Relaxed surfaces of La2NiOs3 (R-3m)

Miller indices refer to the conventional cell with roughly a = 5.5 Å, c = 13.0 Å. A slab's termination, or an adsorbate's site, needn't be the most stable one. Unless it was free, the lattice is the bulk crystal's, which may come from another functional.

A (0001) slab (12 La, 6 Ni and 18 Os atoms), relaxed in r2SCAN:
36
Lattice="5.2921 0 0 0 9.1662 0 0 0 29.4319" pbc="T T F"
Ni 0 9.149 8.231
La 2.646 1.577 8.341
La 0 6.04 8.423
Os 0 1.57 10.067
Os 1.344 3.824 10.112
Os 3.948 3.824 10.112
Os 2.646 6.095 10.15
Os 1.351 8.376 10.098
Os 3.941 8.376 10.098
La 2.646 1.527 11.808
La 0 6.106 11.841
Ni 0 3.059 12.411
Ni 2.646 7.635 12.441
La 2.646 4.581 13.044
La 0 9.164 13.014
Os 2.646 0 14.716
Os 1.32 2.287 14.707
Os 3.972 2.287 14.707
Os 0 4.583 14.716
Os 1.32 6.879 14.724
Os 3.972 6.879 14.724
La 0 0.003 16.418
La 2.646 4.585 16.388
Ni 2.646 1.531 16.991
Ni 0 6.107 17.021
La 0 3.06 17.59
La 2.646 7.639 17.624
Os 1.351 0.79 19.334
Os 3.941 0.79 19.334
Os 2.646 3.072 19.282
Os 1.344 5.342 19.32
Os 3.948 5.342 19.32
Os 0 7.596 19.365
La 0 3.126 21.009
La 2.646 7.59 21.091
Ni 0 0.017 21.201

A (0001) slab (6 La, 3 Ni and 9 Os atoms), relaxed in r2SCAN with the first 6 atoms held:
18
Lattice="5.2921 0 0 -2.646 4.5831 0 0 0 28.8262" pbc="T T F"
Ni 0 3.055 12.417
La 0 0 13.023
Os 2.646 0 14.716
Os -1.323 2.292 14.716
Os 1.323 2.292 14.716
La 0 0 16.409
Ni 0 0 8.223
La 2.646 1.528 8.301
Os 0 1.554 10.097
Os -1.3 3.806 10.097
Os 1.3 3.806 10.097
La 2.646 1.528 11.804
Ni 2.646 1.528 17.039
La 0 3.055 17.601
Os 1.315 0.759 19.326
Os 3.977 0.759 19.326
Os 2.646 3.065 19.326
La 0 3.055 20.988
